Relaxed structures from a DFT study of cyclo[C(CH2CH3)(O)CHCHCHCHCH] adsorbed on Ru(0001)

They can include metastable forms and reference structures, such as a clean host or a free molecule. Learned potentials proposed many of the starting structures, and made any amorphous part.

A slab (C8H10ORu64), relaxed in rev-vdW-DF2 with the first 32 atoms held:
83
Lattice="10.8425 0 0 -5.4212 9.3898 0 0 0 25" pbc="T T F"
Ru 0 1.565 6
Ru 2.711 1.565 6
Ru 5.421 1.565 6
Ru 8.132 1.565 6
Ru -1.355 3.912 6
Ru 1.355 3.912 6
Ru 4.066 3.912 6
Ru 6.777 3.912 6
Ru -2.711 6.26 6
Ru 0 6.26 6
Ru 2.711 6.26 6
Ru 5.421 6.26 6
Ru -4.066 8.607 6
Ru -1.355 8.607 6
Ru 1.355 8.607 6
Ru 4.066 8.607 6
Ru 1.355 0.783 8.138
Ru 4.066 0.783 8.138
Ru 6.777 0.783 8.138
Ru 9.487 0.783 8.138
Ru 0 3.13 8.138
Ru 2.711 3.13 8.138
Ru 5.421 3.13 8.138
Ru 8.132 3.13 8.138
Ru -1.355 5.477 8.138
Ru 1.355 5.477 8.138
Ru 4.066 5.477 8.138
Ru 6.777 5.477 8.138
Ru -2.711 7.825 8.138
Ru 0 7.825 8.138
Ru 2.711 7.825 8.138
Ru 5.421 7.825 8.138
Ru 6.77 3.915 10.25
Ru 4.071 8.59 10.25
Ru 0.003 1.565 10.274
Ru 2.717 1.558 10.277
Ru 5.428 1.564 10.264
Ru 8.136 1.562 10.25
Ru -1.345 3.905 10.274
Ru 1.362 3.91 10.265
Ru 4.07 3.908 10.286
Ru -2.7 6.253 10.269
Ru 0.005 6.258 10.277
Ru 2.714 6.254 10.285
Ru 5.435 6.26 10.274
Ru -4.061 8.61 10.269
Ru -1.345 8.606 10.262
Ru 1.364 8.603 10.265
Ru 1.385 0.763 12.325
Ru 4.05 0.77 12.329
Ru 2.737 3.128 12.324
Ru 5.397 3.153 12.335
Ru -1.352 5.509 12.325
Ru 1.371 5.495 12.326
Ru 4.08 5.482 12.331
Ru 6.764 5.51 12.32
Ru -2.7 7.831 12.333
Ru -0.017 7.813 12.329
Ru 2.721 7.783 12.334
Ru 5.445 7.794 12.32
Ru 6.777 0.777 12.353
Ru 9.507 0.758 12.377
Ru -0.007 3.121 12.367
Ru 8.125 3.155 12.376
O -0.07 3.094 14.33
C 8.369 0.278 14.455
C 7.094 0.969 14.479
C 9.618 0.976 14.526
C 7.135 2.418 14.45
C 8.363 3.15 14.528
H 6.195 2.951 14.672
H 2.938 8.589 14.681
H 10.474 0.398 14.898
C -1.187 2.447 14.942
H 8.291 4.181 14.898
H 6.244 0.479 14.961
C -0.948 2.586 16.464
H 0.036 2.134 16.675
H -0.849 3.665 16.672
H 8.723 0.885 17.184
H 7.835 2.426 17.183
C 8.82 1.968 17.355
H 9.072 2.113 18.415

A slab (C8H10ORu64), relaxed in rev-vdW-DF2 with the first 32 atoms held:
83
Lattice="10.8425 0 0 -5.4212 9.3898 0 0 0 25" pbc="T T F"
Ru 0 1.565 6
Ru 2.711 1.565 6
Ru 5.421 1.565 6
Ru 8.132 1.565 6
Ru -1.355 3.912 6
Ru 1.355 3.912 6
Ru 4.066 3.912 6
Ru 6.777 3.912 6
Ru -2.711 6.26 6
Ru 0 6.26 6
Ru 2.711 6.26 6
Ru 5.421 6.26 6
Ru -4.066 8.607 6
Ru -1.355 8.607 6
Ru 1.355 8.607 6
Ru 4.066 8.607 6
Ru 1.355 0.783 8.138
Ru 4.066 0.783 8.138
Ru 6.777 0.783 8.138
Ru 9.487 0.783 8.138
Ru 0 3.13 8.138
Ru 2.711 3.13 8.138
Ru 5.421 3.13 8.138
Ru 8.132 3.13 8.138
Ru -1.355 5.477 8.138
Ru 1.355 5.477 8.138
Ru 4.066 5.477 8.138
Ru 6.777 5.477 8.138
Ru -2.711 7.825 8.138
Ru 0 7.825 8.138
Ru 2.711 7.825 8.138
Ru 5.421 7.825 8.138
Ru 8.137 1.547 10.248
Ru 6.78 3.909 10.25
Ru 5.414 6.263 10.249
Ru 0.005 1.567 10.269
Ru 2.721 1.564 10.263
Ru 5.43 1.562 10.267
Ru -1.352 3.913 10.274
Ru 1.362 3.906 10.277
Ru 4.074 3.911 10.266
Ru -2.699 6.253 10.274
Ru 0.007 6.257 10.265
Ru 2.714 6.255 10.286
Ru -4.055 8.601 10.269
Ru -1.35 8.605 10.277
Ru 1.359 8.601 10.285
Ru 4.08 8.608 10.274
Ru 6.787 0.741 12.334
Ru 1.366 0.789 12.334
Ru 4.049 0.771 12.329
Ru 9.51 0.752 12.319
Ru 0.03 3.111 12.325
Ru 2.695 3.117 12.329
Ru 1.381 5.476 12.325
Ru 4.041 5.501 12.335
Ru 0.016 7.843 12.326
Ru 2.725 7.83 12.331
Ru -2.706 7.856 12.325
Ru 5.408 7.857 12.32
Ru 5.422 3.125 12.359
Ru 8.152 3.107 12.372
Ru -1.361 5.47 12.37
Ru 6.77 5.501 12.368
O -1.428 5.442 14.336
C 7.011 2.627 14.461
C 5.738 3.316 14.494
C 8.259 3.328 14.516
C 5.775 4.764 14.453
C 7.003 5.499 14.513
H 7.005 1.548 14.688
H 4.835 5.297 14.672
H 9.118 2.753 14.886
C -2.548 4.798 14.937
H 6.924 6.534 14.865
H 4.885 2.825 14.969
C -2.344 4.882 16.47
H -1.369 6.822 16.483
H -1.44 4.294 16.702
H -3.101 6.896 16.891
H 7.648 4.372 16.957
C -2.182 6.302 17.008
H -1.942 6.28 18.081

A slab (C8H10ORu64), relaxed in rev-vdW-DF2 with the first 32 atoms held:
83
Lattice="10.8425 0 0 -5.4212 9.3898 0 0 0 25" pbc="T T F"
Ru 0 1.565 6
Ru 2.711 1.565 6
Ru 5.421 1.565 6
Ru 8.132 1.565 6
Ru -1.355 3.912 6
Ru 1.355 3.912 6
Ru 4.066 3.912 6
Ru 6.777 3.912 6
Ru -2.711 6.26 6
Ru 0 6.26 6
Ru 2.711 6.26 6
Ru 5.421 6.26 6
Ru -4.066 8.607 6
Ru -1.355 8.607 6
Ru 1.355 8.607 6
Ru 4.066 8.607 6
Ru 1.355 0.783 8.138
Ru 4.066 0.783 8.138
Ru 6.777 0.783 8.138
Ru 9.487 0.783 8.138
Ru 0 3.13 8.138
Ru 2.711 3.13 8.138
Ru 5.421 3.13 8.138
Ru 8.132 3.13 8.138
Ru -1.355 5.477 8.138
Ru 1.355 5.477 8.138
Ru 4.066 5.477 8.138
Ru 6.777 5.477 8.138
Ru -2.711 7.825 8.138
Ru 0 7.825 8.138
Ru 2.711 7.825 8.138
Ru 5.421 7.825 8.138
Ru -0.001 1.559 10.268
Ru 2.727 1.564 10.271
Ru 5.428 1.575 10.261
Ru 8.135 1.567 10.259
Ru -1.352 3.91 10.273
Ru 1.357 3.903 10.275
Ru 4.072 3.909 10.258
Ru 6.784 3.908 10.253
Ru -2.694 6.26 10.256
Ru 0.008 6.258 10.275
Ru 2.721 6.256 10.29
Ru 5.438 6.263 10.263
Ru -4.058 8.599 10.262
Ru -1.354 8.608 10.272
Ru 1.361 8.604 10.271
Ru 4.072 8.607 10.272
Ru 1.362 0.777 12.324
Ru 4.047 0.774 12.317
Ru 9.515 0.773 12.321
Ru 0.03 3.133 12.322
Ru 2.667 3.112 12.325
Ru -1.325 5.495 12.322
Ru 1.343 5.478 12.33
Ru 4.068 5.481 12.333
Ru 6.77 5.499 12.333
Ru -2.723 7.803 12.322
Ru -0.009 7.791 12.322
Ru 2.716 7.799 12.322
Ru 5.421 7.862 12.324
Ru 6.779 0.727 12.421
Ru 5.368 3.132 12.441
Ru 8.188 3.136 12.449
O 5.699 4.679 13.917
C 7.502 0.985 14.528
C 6.085 1.107 14.537
C 8.325 2.196 14.506
C 5.449 2.421 14.5
C 7.73 3.497 14.562
H 9.368 2.091 14.826
H 7.957 0.069 14.911
H 5.491 0.258 14.89
H 4.435 2.444 14.923
C 6.256 3.66 14.865
H 8.354 4.308 14.953
C 5.999 4.199 16.271
H 4.919 4.405 16.357
H 6.519 5.169 16.358
H 5.933 2.272 17.297
H 7.532 3.047 17.319
C 6.451 3.24 17.372
H 6.232 3.659 18.364
